Relaxed structures from a DFT study of SiH3(NEt2) adsorbed on bare anatase TiO2(101)

They can include metastable forms and reference structures, such as a clean host or a free molecule. Learned potentials proposed many of the starting structures, and made any amorphous part.

A slab (C4H13NO96SiTi48), relaxed in r2SCAN+rVV10 with the first 36 atoms held:
163
Lattice="11.3252 0 0 0 10.2475 0 0 0 34" pbc="T T F"
O 3.773 1.525 5
O 7.548 1.525 5
O 11.323 1.525 5
O 1.885 6.649 5
O 5.661 6.649 5
O 9.436 6.649 5
O 1.886 3.627 5.66
O 5.661 3.627 5.66
O 9.436 3.627 5.66
O 3.773 8.751 5.66
O 7.548 8.751 5.66
O 11.323 8.751 5.66
Ti 3.774 3.12 5.878
Ti 7.549 3.12 5.878
Ti 11.324 3.12 5.878
Ti 1.886 8.243 5.878
Ti 5.661 8.243 5.878
Ti 9.436 8.243 5.878
Ti 3.773 0.345 6.408
Ti 7.548 0.345 6.408
Ti 11.323 0.345 6.408
O 3.773 5.083 6.402
O 7.548 5.083 6.402
O 11.323 5.083 6.402
Ti 1.885 5.469 6.408
Ti 5.66 5.469 6.408
Ti 9.435 5.469 6.408
O 1.886 10.207 6.402
O 5.661 10.207 6.402
O 9.436 10.207 6.402
O 3.773 2.171 7.378
O 7.549 2.171 7.378
O 11.324 2.171 7.378
O 1.886 7.295 7.378
O 5.661 7.295 7.378
O 9.436 7.295 7.378
O 7.548 10.165 8.449
O 1.886 5.035 8.459
O 5.659 5.039 8.452
O 9.436 5.039 8.451
O 3.773 10.166 8.451
O 11.323 10.166 8.451
Ti 3.773 1.671 9.32
Ti 7.548 1.672 9.32
Ti 11.324 1.672 9.319
Ti 1.886 6.778 9.317
Ti 5.66 6.793 9.322
Ti 9.436 6.794 9.321
O 1.886 2.07 9.372
O 5.661 2.072 9.37
O 9.436 2.071 9.369
O 0 7.191 9.372
O 3.772 7.191 9.373
O 7.548 7.192 9.37
O 7.548 3.565 9.948
O 11.323 3.564 9.949
O 1.886 8.688 9.939
O 5.66 8.689 9.938
O 9.436 8.689 9.937
O 3.773 3.564 9.951
Ti 1.886 3.941 10.02
Ti 5.66 3.952 9.993
Ti 9.436 3.952 9.991
Ti 0.003 9.072 9.987
Ti 3.769 9.073 9.988
Ti 7.548 9.074 9.986
O 0.002 0.614 10.845
O 3.77 0.612 10.845
O 7.548 0.61 10.841
O 1.886 5.727 10.849
O 5.661 5.733 10.845
O 9.434 5.733 10.843
O 1.884 3.514 11.989
O 5.655 3.529 11.965
O 9.443 3.528 11.963
O 3.776 8.659 11.954
O 7.547 8.655 11.954
O 11.32 8.66 11.951
Ti 0.001 0.201 12.803
Ti 3.771 0.198 12.806
Ti 7.548 0.194 12.807
Ti 1.885 5.285 12.806
Ti 5.66 5.314 12.814
Ti 9.434 5.315 12.812
O 1.885 0.582 12.871
O 5.659 0.579 12.861
O 9.438 0.583 12.857
O 3.772 5.694 12.861
O 7.547 5.699 12.86
O 11.324 5.694 12.859
O 7.547 2.073 13.429
O 1.885 7.195 13.41
O 5.659 7.194 13.431
O 9.436 7.194 13.425
O 3.774 2.067 13.459
O 11.323 2.064 13.476
Ti 5.661 2.472 13.49
Ti 9.434 2.473 13.487
Ti 0.006 7.587 13.462
Ti 3.764 7.589 13.468
Ti 7.547 7.596 13.476
Ti 1.888 2.451 13.578
O 0.007 9.349 14.34
O 3.762 9.351 14.346
O 7.55 9.352 14.343
O 1.885 4.235 14.365
O 5.661 4.229 14.356
O 9.432 4.231 14.352
O 5.674 1.982 15.439
O 9.395 1.99 15.434
O 0.01 7.11 15.407
O 3.756 7.109 15.411
O 7.551 7.107 15.426
O 1.91 1.981 15.511
Ti 0.002 8.955 16.343
Ti 1.881 3.802 16.38
Ti 5.661 3.817 16.395
Ti 9.44 3.821 16.393
O 3.775 4.205 16.405
O 7.55 4.205 16.397
O 11.316 4.22 16.375
Ti 7.549 8.936 16.386
Ti 3.775 8.954 16.36
O 1.889 9.34 16.434
O 5.664 9.34 16.363
O 9.43 9.337 16.371
Ti 5.669 1.038 16.94
Ti 9.419 1.042 16.929
Ti 0.002 6.171 16.91
Ti 3.767 6.163 16.909
Ti 7.548 6.161 16.924
O 11.309 0.547 17.108
Ti 1.875 1.025 17.131
O 1.883 5.683 17.148
O 5.662 5.659 17.145
O 3.788 0.537 17.176
O 7.546 0.524 17.185
O 9.434 5.66 17.154
O 5.671 2.643 17.812
O 9.458 2.642 17.81
O 1.832 2.725 17.836
O 3.821 7.766 17.777
O 7.545 7.766 17.8
O 11.285 7.779 17.773
H 2.751 8.914 19.226
H 10.519 10.137 19.22
H 1.02 8.879 19.402
N 1.877 0.549 19.515
H 0.5 2.133 19.561
H 3.513 2.697 19.641
H 4.514 0.468 19.823
C 1.926 9.328 19.803
C 0.671 1.218 20.128
C 10.722 0.386 20.168
Si 3.357 1.331 20.159
H 9.889 1.051 20.4
H 10.751 9.855 20.93
H 0.905 1.522 21.158
C 2.097 8.94 21.268
H 1.963 7.861 21.36
H 3.237 1.402 21.638
H 3.092 9.178 21.646
H 1.367 9.424 21.919

A slab (C4H13NO96SiTi48), relaxed in r2SCAN+rVV10 with the first 36 atoms held:
163
Lattice="11.3252 0 0 0 10.2475 0 0 0 34" pbc="T T F"
O 3.773 1.525 5
O 7.548 1.525 5
O 11.323 1.525 5
O 1.885 6.649 5
O 5.661 6.649 5
O 9.436 6.649 5
O 1.886 3.627 5.66
O 5.661 3.627 5.66
O 9.436 3.627 5.66
O 3.773 8.751 5.66
O 7.548 8.751 5.66
O 11.323 8.751 5.66
Ti 3.774 3.12 5.878
Ti 7.549 3.12 5.878
Ti 11.324 3.12 5.878
Ti 1.886 8.243 5.878
Ti 5.661 8.243 5.878
Ti 9.436 8.243 5.878
Ti 3.773 0.345 6.408
Ti 7.548 0.345 6.408
Ti 11.323 0.345 6.408
O 3.773 5.083 6.402
O 7.548 5.083 6.402
O 11.323 5.083 6.402
Ti 1.885 5.469 6.408
Ti 5.66 5.469 6.408
Ti 9.435 5.469 6.408
O 1.886 10.207 6.402
O 5.661 10.207 6.402
O 9.436 10.207 6.402
O 3.773 2.171 7.378
O 7.549 2.171 7.378
O 11.324 2.171 7.378
O 1.886 7.295 7.378
O 5.661 7.295 7.378
O 9.436 7.295 7.378
O 5.659 5.04 8.45
O 7.548 10.165 8.448
O 1.885 5.035 8.461
O 9.438 5.04 8.45
O 3.773 10.166 8.452
O 11.324 10.166 8.451
Ti 0 1.67 9.321
Ti 3.771 1.671 9.32
Ti 7.548 1.672 9.319
Ti 1.885 6.777 9.319
Ti 5.66 6.795 9.32
Ti 9.437 6.795 9.32
O 1.886 2.07 9.372
O 5.66 2.071 9.369
O 9.436 2.071 9.369
O 0 7.19 9.373
O 3.771 7.191 9.373
O 7.548 7.193 9.369
O 7.548 3.565 9.946
O 1.886 8.688 9.94
O 5.66 8.689 9.938
O 9.437 8.689 9.938
O -0.001 3.564 9.951
O 3.772 3.564 9.95
Ti 1.886 3.942 10.023
Ti 5.66 3.951 9.989
Ti 9.437 3.951 9.989
Ti 0.003 9.074 9.989
Ti 3.768 9.073 9.989
Ti 7.548 9.073 9.984
O 0.005 0.613 10.845
O 3.766 0.613 10.846
O 7.548 0.61 10.839
O 5.661 5.733 10.842
O 9.435 5.734 10.843
O 1.885 5.725 10.852
O 1.887 3.512 11.999
O 5.653 3.529 11.957
O 9.444 3.529 11.958
O 3.774 8.66 11.955
O 7.549 8.655 11.951
O 11.322 8.66 11.955
Ti 0.004 0.197 12.809
Ti 3.767 0.198 12.807
Ti 7.548 0.195 12.804
Ti 1.885 5.282 12.813
Ti 5.659 5.316 12.809
Ti 9.436 5.316 12.809
O 1.886 0.582 12.879
O 5.657 0.582 12.853
O 9.438 0.58 12.855
O 0 5.694 12.862
O 3.77 5.694 12.862
O 7.548 5.698 12.859
O 7.549 2.073 13.425
O 1.886 7.195 13.414
O 5.659 7.194 13.425
O 9.437 7.194 13.427
O 0.001 2.065 13.467
O 3.77 2.064 13.474
Ti 5.66 2.47 13.479
Ti 9.437 2.469 13.479
Ti 0.007 7.589 13.469
Ti 3.763 7.588 13.469
Ti 7.548 7.596 13.472
Ti 1.885 2.455 13.59
O 5.655 4.23 14.347
O 9.438 4.227 14.347
O 3.761 9.349 14.346
O 0.01 9.351 14.347
O 7.544 9.353 14.339
O 1.885 4.232 14.377
O 5.686 1.983 15.42
O 9.429 1.978 15.422
O 0.017 7.108 15.407
O 3.761 7.11 15.414
O 7.545 7.108 15.421
O 1.877 1.981 15.544
Ti 1.885 3.796 16.405
Ti 5.661 3.823 16.38
Ti 9.43 3.818 16.378
O 3.774 4.208 16.401
O 7.546 4.216 16.367
O 11.318 4.2 16.4
Ti 7.546 8.934 16.38
Ti 3.762 8.958 16.357
Ti 11.324 8.95 16.365
O 1.881 9.349 16.444
O 5.662 9.333 16.371
O 9.434 9.336 16.355
Ti 5.679 1.039 16.917
Ti 9.426 1.033 16.92
Ti 0.001 6.158 16.903
Ti 3.767 6.169 16.915
Ti 7.547 6.161 16.919
O 3.792 0.554 17.134
O 5.661 5.662 17.148
O 9.431 5.655 17.141
O 7.552 0.52 17.167
O 11.301 0.528 17.197
Ti 1.884 1.038 17.171
O 1.883 5.679 17.152
O 5.693 2.646 17.787
O 9.403 2.643 17.79
O 3.783 7.776 17.782
O 7.554 7.766 17.795
O 11.271 7.756 17.774
O 1.882 2.726 17.881
H 2.061 8.693 19.051
H 10.97 1.969 19.287
H 0.489 9.367 19.394
H 4.619 9.762 19.444
N 2.081 0.473 19.566
H 4.266 1.935 19.665
C 1.521 9.346 19.737
Si 3.798 0.591 20.044
H 1.855 2.441 20.237
C 11.223 1.589 20.272
H 10.708 0.641 20.439
C 1.395 1.474 20.452
H 10.838 2.3 21.006
H 1.113 7.768 21.109
C 1.572 8.758 21.14
H 3.889 0.465 21.522
H 1.619 1.233 21.498
H 2.593 8.636 21.504
H 1.018 9.355 21.865

A slab (C4H13NO96SiTi48), relaxed in r2SCAN+rVV10 with the first 36 atoms held:
163
Lattice="11.3252 0 0 0 10.2475 0 0 0 34" pbc="T T F"
O 3.773 1.525 5
O 7.548 1.525 5
O 11.323 1.525 5
O 1.885 6.649 5
O 5.661 6.649 5
O 9.436 6.649 5
O 1.886 3.627 5.66
O 5.661 3.627 5.66
O 9.436 3.627 5.66
O 3.773 8.751 5.66
O 7.548 8.751 5.66
O 11.323 8.751 5.66
Ti 3.774 3.12 5.878
Ti 7.549 3.12 5.878
Ti 11.324 3.12 5.878
Ti 1.886 8.243 5.878
Ti 5.661 8.243 5.878
Ti 9.436 8.243 5.878
Ti 3.773 0.345 6.408
Ti 7.548 0.345 6.408
Ti 11.323 0.345 6.408
O 3.773 5.083 6.402
O 7.548 5.083 6.402
O 11.323 5.083 6.402
Ti 1.885 5.469 6.408
Ti 5.66 5.469 6.408
Ti 9.435 5.469 6.408
O 1.886 10.207 6.402
O 5.661 10.207 6.402
O 9.436 10.207 6.402
O 3.773 2.171 7.378
O 7.549 2.171 7.378
O 11.324 2.171 7.378
O 1.886 7.295 7.378
O 5.661 7.295 7.378
O 9.436 7.295 7.378
O 1.886 5.044 8.448
O 5.661 5.044 8.447
O 9.436 5.044 8.448
O -0.001 10.163 8.451
O 3.775 10.158 8.464
O 7.547 10.159 8.46
Ti 3.775 1.649 9.316
Ti -0.001 1.674 9.32
Ti 7.548 1.657 9.318
Ti 1.888 6.799 9.319
Ti 5.661 6.8 9.319
Ti 9.435 6.799 9.319
O 1.888 2.066 9.372
O 5.66 2.065 9.371
O 9.436 2.067 9.371
O 3.774 7.197 9.373
O 7.548 7.197 9.372
O 11.324 7.197 9.368
O -0.001 3.566 9.932
O 3.775 3.566 9.933
O 7.548 3.566 9.931
Ti 1.893 3.949 9.982
Ti 5.659 3.947 9.977
Ti 9.432 3.949 9.981
O 1.887 8.688 9.955
O 5.661 8.686 9.961
O 9.436 8.689 9.953
Ti -0.001 9.076 9.99
Ti 3.774 9.064 10.036
Ti 7.549 9.07 10.021
O 0 0.611 10.843
O 7.547 0.611 10.848
O 1.894 5.74 10.842
O 5.659 5.737 10.841
O 9.432 5.739 10.841
O 3.776 0.606 10.853
O 1.885 3.542 11.946
O 5.665 3.54 11.945
O 9.437 3.538 11.946
O 3.774 8.643 12.002
O 0.001 8.653 11.962
O 7.546 8.651 11.988
Ti -0.001 0.201 12.808
Ti 3.777 0.157 12.809
Ti 7.548 0.174 12.813
Ti 1.894 5.333 12.799
Ti 5.66 5.337 12.793
Ti 9.432 5.332 12.799
O 1.89 0.576 12.859
O 5.66 0.574 12.868
O 9.437 0.58 12.855
O 0 5.717 12.851
O 3.775 5.713 12.875
O 7.547 5.713 12.869
O 0.001 2.075 13.424
O 3.778 2.078 13.41
O 7.547 2.079 13.421
Ti 5.658 2.472 13.447
Ti 1.9 2.469 13.452
Ti 9.429 2.473 13.456
O 1.892 7.193 13.477
O 5.658 7.195 13.462
O 9.434 7.195 13.472
Ti 0 7.599 13.482
Ti 3.778 7.574 13.618
Ti 7.545 7.588 13.568
O 1.904 4.235 14.336
O 5.651 4.236 14.336
O 9.433 4.234 14.332
O 11.322 9.363 14.348
O 3.774 9.368 14.378
O 7.552 9.376 14.365
O 1.913 2.003 15.401
O 5.655 2.02 15.42
O 9.427 2.002 15.413
O 0.013 7.121 15.429
O 3.818 7.118 15.547
O 7.489 7.135 15.488
Ti 1.889 3.824 16.338
Ti 5.659 3.806 16.323
Ti 9.441 3.818 16.347
O 0.006 4.218 16.344
O 3.799 4.293 16.427
O 7.527 4.283 16.368
Ti 3.778 8.935 16.388
Ti 7.546 8.939 16.395
Ti 11.319 8.973 16.373
O 5.661 9.349 16.429
O 1.881 9.354 16.378
O 9.44 9.361 16.37
Ti 1.895 1.047 16.897
Ti 5.661 1.05 16.922
Ti 9.426 1.053 16.915
Ti 0.005 6.192 16.929
O 3.774 0.581 17.142
O 7.548 0.574 17.141
O 11.322 0.559 17.135
Ti 7.678 6.168 17.089
O 1.846 5.658 17.218
O 9.485 5.664 17.158
Ti 3.663 6.178 17.232
O 5.672 5.663 17.485
O 1.856 2.658 17.755
O 5.669 2.669 17.772
O 9.433 2.674 17.771
O 7.634 7.849 17.837
O 11.313 7.79 17.795
O 3.707 7.893 17.872
H 7.476 5.545 18.83
H 3.863 3.579 19.019
Si 5.857 5.585 19.222
H 2.335 4.317 19.429
N 3.981 5.641 19.376
H 1.64 7.226 19.489
C 3.395 4.304 19.685
H 6.09 4.286 19.883
H 6.12 6.835 19.969
H 4.011 7.6 20.098
C 3.537 6.658 20.365
C 2.034 6.856 20.435
H 1.501 5.941 20.701
C 3.548 3.833 21.126
H 3.192 2.803 21.188
H 1.806 7.6 21.201
H 3.926 6.379 21.351
H 4.587 3.847 21.456
H 2.957 4.426 21.823

A slab (C4H13NO96SiTi48), relaxed in r2SCAN+rVV10 with the first 36 atoms held:
163
Lattice="11.3252 0 0 0 10.2475 0 0 0 34" pbc="T T F"
O 3.773 1.525 5
O 7.548 1.525 5
O 11.323 1.525 5
O 1.885 6.649 5
O 5.661 6.649 5
O 9.436 6.649 5
O 1.886 3.627 5.66
O 5.661 3.627 5.66
O 9.436 3.627 5.66
O 3.773 8.751 5.66
O 7.548 8.751 5.66
O 11.323 8.751 5.66
Ti 3.774 3.12 5.878
Ti 7.549 3.12 5.878
Ti 11.324 3.12 5.878
Ti 1.886 8.243 5.878
Ti 5.661 8.243 5.878
Ti 9.436 8.243 5.878
Ti 3.773 0.345 6.408
Ti 7.548 0.345 6.408
Ti 11.323 0.345 6.408
O 3.773 5.083 6.402
O 7.548 5.083 6.402
O 11.323 5.083 6.402
Ti 1.885 5.469 6.408
Ti 5.66 5.469 6.408
Ti 9.435 5.469 6.408
O 1.886 10.207 6.402
O 5.661 10.207 6.402
O 9.436 10.207 6.402
O 3.773 2.171 7.378
O 7.549 2.171 7.378
O 11.324 2.171 7.378
O 1.886 7.295 7.378
O 5.661 7.295 7.378
O 9.436 7.295 7.378
O 9.438 5.041 8.449
O 1.887 5.037 8.459
O 5.659 5.041 8.45
O 3.773 10.165 8.454
O 7.548 10.164 8.45
O 11.323 10.164 8.456
Ti 3.775 1.668 9.322
Ti 7.549 1.67 9.321
Ti 11.324 1.666 9.323
Ti 1.885 6.784 9.306
Ti 5.659 6.797 9.32
Ti 9.436 6.797 9.32
O 1.887 2.069 9.373
O 5.661 2.07 9.371
O 9.437 2.068 9.371
O -0.001 7.194 9.372
O 3.77 7.193 9.372
O 7.548 7.195 9.367
O -0.001 3.564 9.944
O 3.774 3.564 9.948
O 7.549 3.565 9.943
O 1.885 8.689 9.944
O 5.659 8.689 9.944
O 9.437 8.689 9.945
Ti 1.886 3.934 10.02
Ti 5.661 3.952 9.99
Ti 9.438 3.95 9.988
Ti 0.002 9.074 10
Ti 3.768 9.074 9.996
Ti 7.548 9.074 9.989
O 3.766 0.612 10.849
O 7.548 0.609 10.842
O 1.882 5.735 10.843
O 5.66 5.736 10.842
O 9.431 5.734 10.84
O 0.008 0.613 10.851
O 1.886 3.528 11.989
O 5.658 3.535 11.957
O 9.45 3.53 11.954
O 3.771 8.658 11.965
O 7.547 8.654 11.958
O 11.324 8.658 11.967
Ti 3.778 0.193 12.816
Ti 7.55 0.191 12.81
Ti 11.323 0.193 12.821
Ti 1.881 5.315 12.767
Ti 5.656 5.323 12.808
Ti 9.433 5.322 12.804
O 1.888 0.587 12.894
O 5.66 0.576 12.863
O 9.44 0.578 12.861
O 3.769 5.71 12.85
O 7.544 5.704 12.855
O 11.321 5.707 12.855
O 3.779 2.072 13.449
O 7.549 2.076 13.41
O 1.882 7.202 13.442
O 5.659 7.197 13.438
O 9.433 7.196 13.434
O 0.001 2.069 13.477
Ti 5.663 2.476 13.48
Ti 9.435 2.476 13.479
Ti 0 7.594 13.495
Ti 3.764 7.594 13.49
Ti 7.545 7.598 13.484
Ti 1.891 2.442 13.581
O 5.648 4.233 14.348
O 9.419 4.23 14.338
O 7.548 9.351 14.347
O 1.882 4.282 14.35
O 0.003 9.352 14.356
O 3.767 9.352 14.357
O 5.696 1.986 15.423
O 9.391 1.984 15.424
O 3.789 7.107 15.437
O 7.552 7.1 15.435
O 11.298 7.111 15.444
O 1.938 2.082 15.513
Ti 1.883 3.85 16.246
O 11.306 4.244 16.312
Ti 5.663 3.816 16.381
Ti 9.442 3.823 16.373
O 3.767 4.2 16.407
O 7.547 4.203 16.377
Ti 3.809 8.94 16.389
Ti 7.55 8.918 16.396
Ti 11.284 8.927 16.394
O 1.883 9.341 16.422
O 5.674 9.316 16.371
O 9.42 9.316 16.37
Ti 5.676 1.041 16.925
Ti 9.418 1.044 16.927
Ti 7.548 6.149 16.936
Ti 3.772 6.164 16.945
Ti 11.319 6.157 16.953
O 3.812 0.541 17.109
O 11.282 0.528 17.122
Ti 1.873 0.879 17.102
O 1.883 5.692 17.1
O 7.55 0.517 17.18
O 5.664 5.648 17.161
O 9.426 5.645 17.175
O 5.668 2.644 17.796
O 9.474 2.649 17.793
O 3.796 7.77 17.807
O 7.544 7.754 17.809
O 11.299 7.772 17.811
O 1.681 2.807 17.883
H 1.952 0.608 18.787
H 0.421 4.558 19.148
Si 1.204 3.308 19.402
H 4.176 4.532 19.381
H 2.724 5.551 19.497
H 4.056 1.459 19.831
H 0.387 2.265 20.043
C 3.357 4.848 20.052
N 2.513 3.708 20.41
H 5.127 2.693 20.502
C 4.322 1.997 20.743
H 4.464 6.482 20.892
C 3.951 5.585 21.242
C 3.1 2.71 21.306
H 4.704 1.278 21.47
H 2.322 1.975 21.528
H 4.676 4.974 21.779
H 3.166 5.885 21.938
H 3.35 3.19 22.258
